Relaxed structures: Fm-3m HfC(100) on P6/mmm YSi2(10-10)

8 cells of HfC(100) on 5 of YSi2(10-10), with [010] along [1-21-6]; the film is strained by −1.8% and −4.0% in the plane and +1.1% along its normal. The learned potential PET-MAD placed the film on the substrate, for up to three pairs of terminations. DFT then relaxed up to 6 Å on each side of the interface, with the rest of the substrate held and the rest of the film rigid, and the same atoms of each slab alone.

The interface (40 C, 40 Hf, 40 Si and 20 Y atoms), relaxed in r2SCAN+rVV10:
140
Lattice="-7.9507 4.0667 0 -3.9753 -8.1334 0 0 0 38.4" pbc="T T F"
Si -9.938 -4.069 7.081
Si -5.963 -4.069 7.081
Si -1.988 -4.069 7.081
Si -5.963 -0.002 7.081
Si -1.988 -0.002 7.081
Y -7.95 -6.099 8.166
Y -3.975 -6.099 8.166
Y -7.95 -2.033 8.166
Y -3.975 -2.033 8.166
Y -7.95 2.034 8.166
Si -9.937 -4.069 9.359
Si -5.961 -4.069 9.359
Si -9.937 -0.002 9.359
Si -5.961 -0.002 9.359
Si -1.986 -0.002 9.359
Si -5.962 -6.104 10.56
Si -9.937 -2.037 10.56
Si -5.962 -2.037 10.56
Si -1.987 -2.037 10.56
Si -5.962 2.03 10.56
Y -7.952 -4.068 11.761
Y -3.976 -4.068 11.761
Y -7.952 -0.001 11.761
Y -3.976 -0.001 11.761
Y -0.001 -0.001 11.761
Si -5.963 -6.1 12.876
Si -9.938 -2.033 12.876
Si -5.963 -2.033 12.876
Si -1.988 -2.033 12.876
Si -5.963 2.033 12.876
Si -9.938 -4.067 14.05
Si -5.963 -4.067 14.05
Si -1.988 -4.067 14.05
Si -5.963 0 14.05
Si -1.988 0 14.05
Y -3.997 -6.085 15.144
Y -7.938 -1.997 15.158
Y -3.988 -2.028 15.166
Y -7.935 2.037 15.155
Y -3.973 2.003 15.187
Si -9.954 -4.072 16.306
Si -5.918 -4.032 16.387
Si -5.93 -0.045 16.396
Si -1.972 -3.729 16.464
Si -2.056 -0.214 16.527
Si -9.947 -1.908 17.355
Si -5.981 -6.108 17.543
Si -5.984 1.988 17.562
Si -5.828 -1.997 17.734
Y -8.052 -3.947 18.328
Y -11.802 -3.954 18.402
Y -7.958 -0.18 18.579
Y -3.895 -4.138 18.686
Si -1.98 -1.936 18.785
Y -4.035 0.21 19.01
Si -10.093 -2.034 20.107
Si -5.672 2.705 20.175
Si -5.529 -6.761 20.251
Si -6.236 -4.342 20.345
Si -8.104 2.045 20.312
C -4.365 -0.077 21.888
Hf -8.313 -3.083 22.045
C -3.354 -3.098 22.032
C -7.32 -1.082 22.022
Hf -9.327 -0.04 22.032
C -5.35 -7.135 22.101
Hf -7.391 -6.173 22.128
C -9.367 -5.13 22.051
Hf -11.324 -4.08 22.112
C -10.306 -2.08 22.073
Hf -5.337 -2.084 22.099
Hf -2.402 -1.071 22.055
Hf -6.349 0.881 22.112
C -8.342 2.008 22.139
Hf -4.321 -5.093 22.157
C -6.352 -4.125 22.175
C -5.352 -2.078 24.345
C -2.38 -1.064 24.331
Hf -5.366 -7.162 24.403
C -7.356 -6.158 24.372
Hf -9.342 -5.136 24.396
C -4.358 -5.126 24.386
C -11.319 -4.11 24.367
Hf -6.353 -4.111 24.406
C -8.34 -3.095 24.354
Hf -3.36 -3.09 24.411
Hf -10.307 -2.073 24.391
Hf -7.348 -1.067 24.402
Hf -4.361 -0.052 24.425
C -9.327 -0.048 24.35
C -6.346 0.959 24.372
Hf -8.342 1.983 24.391
C -5.357 -7.164 26.724
Hf -7.345 -6.147 26.724
C -9.332 -5.13 26.724
Hf -4.363 -5.13 26.724
Hf -11.32 -4.114 26.724
C -6.351 -4.114 26.724
Hf -8.339 -3.097 26.724
C -3.369 -3.097 26.724
C -10.326 -2.08 26.724
Hf -5.357 -2.08 26.724
C -7.345 -1.064 26.724
Hf -2.376 -1.064 26.724
Hf -9.332 -0.047 26.724
C -4.363 -0.047 26.724
Hf -6.351 0.97 26.724
C -8.339 1.986 26.724
Hf -5.357 -7.163 29.02
Hf -9.332 -5.13 29.02
Hf -6.35 -4.113 29.02
Hf -3.369 -3.097 29.02
Hf -10.326 -2.08 29.02
Hf -7.344 -1.063 29.02
Hf -4.363 -0.047 29.02
Hf -8.338 1.987 29.02
C -7.346 -6.149 29.084
C -4.364 -5.133 29.084
C -11.321 -4.116 29.084
C -8.34 -3.099 29.084
C -5.358 -2.083 29.084
C -2.377 -1.066 29.084
C -9.334 -0.049 29.084
C -6.352 0.967 29.084
Hf -7.345 -6.148 31.306
Hf -4.363 -5.131 31.306
Hf -11.32 -4.115 31.306
Hf -8.339 -3.098 31.306
Hf -5.357 -2.081 31.306
Hf -2.376 -1.065 31.306
Hf -9.332 -0.048 31.306
Hf -6.351 0.969 31.306
C -5.357 -7.166 31.401
C -9.332 -5.133 31.401
C -6.351 -4.116 31.401
C -3.369 -3.1 31.401
C -10.326 -2.083 31.401
C -7.345 -1.066 31.401
C -4.363 -0.05 31.401
C -8.339 1.984 31.401

The strained slab of Fm-3m HfC(100) alone (40 C and 40 Hf atoms), relaxed in r2SCAN+rVV10:
80
Lattice="-7.9507 4.0667 0 -3.9753 -8.1334 0 0 0 22.4" pbc="T T F"
C -5.361 -7.138 6.51
C -9.336 -5.104 6.511
C -6.355 -4.087 6.51
C -3.373 -3.071 6.51
C -10.33 -2.054 6.51
C -7.349 -1.037 6.51
C -4.367 -0.021 6.51
C -8.342 2.013 6.51
Hf -7.348 -6.121 6.594
Hf -4.367 -5.104 6.594
Hf -11.323 -4.087 6.594
Hf -8.342 -3.07 6.594
Hf -5.361 -2.054 6.594
Hf -2.379 -1.037 6.594
Hf -9.336 -0.021 6.594
Hf -6.354 0.996 6.594
C -7.348 -6.12 8.84
C -4.367 -5.104 8.84
C -11.324 -4.087 8.84
C -8.342 -3.07 8.84
C -5.361 -2.054 8.84
C -2.379 -1.037 8.84
C -9.336 -0.02 8.84
C -6.354 0.996 8.84
Hf -5.361 -7.137 8.883
Hf -9.336 -5.104 8.883
Hf -6.354 -4.087 8.883
Hf -3.373 -3.07 8.883
Hf -10.33 -2.054 8.883
Hf -7.348 -1.037 8.883
Hf -4.367 -0.02 8.883
Hf -8.342 2.013 8.883
C -5.361 -7.137 11.2
Hf -7.348 -6.12 11.2
C -9.336 -5.103 11.2
Hf -4.367 -5.103 11.2
Hf -11.324 -4.087 11.2
C -6.354 -4.087 11.2
Hf -8.342 -3.07 11.2
C -3.373 -3.07 11.2
C -10.33 -2.053 11.2
Hf -5.361 -2.053 11.2
C -7.348 -1.037 11.2
Hf -2.379 -1.037 11.2
Hf -9.336 -0.02 11.2
C -4.367 -0.02 11.2
Hf -6.354 0.997 11.2
C -8.342 2.013 11.2
Hf -5.36 -7.136 13.496
Hf -9.335 -5.103 13.496
Hf -6.354 -4.086 13.496
Hf -3.372 -3.07 13.496
Hf -10.329 -2.053 13.496
Hf -7.348 -1.036 13.496
Hf -4.366 -0.02 13.496
Hf -8.341 2.014 13.496
C -7.349 -6.122 13.56
C -4.368 -5.106 13.56
C -11.325 -4.089 13.56
C -8.343 -3.072 13.56
C -5.362 -2.056 13.56
C -2.38 -1.039 13.56
C -9.337 -0.022 13.56
C -6.356 0.994 13.56
Hf -7.348 -6.121 15.782
Hf -4.367 -5.104 15.782
Hf -11.324 -4.088 15.782
Hf -8.342 -3.071 15.782
Hf -5.361 -2.054 15.782
Hf -2.379 -1.038 15.782
Hf -9.336 -0.021 15.782
Hf -6.354 0.996 15.782
C -5.361 -7.139 15.877
C -9.336 -5.106 15.877
C -6.354 -4.089 15.877
C -3.373 -3.073 15.877
C -10.33 -2.056 15.877
C -7.348 -1.039 15.877
C -4.367 -0.023 15.877
C -8.342 2.011 15.877
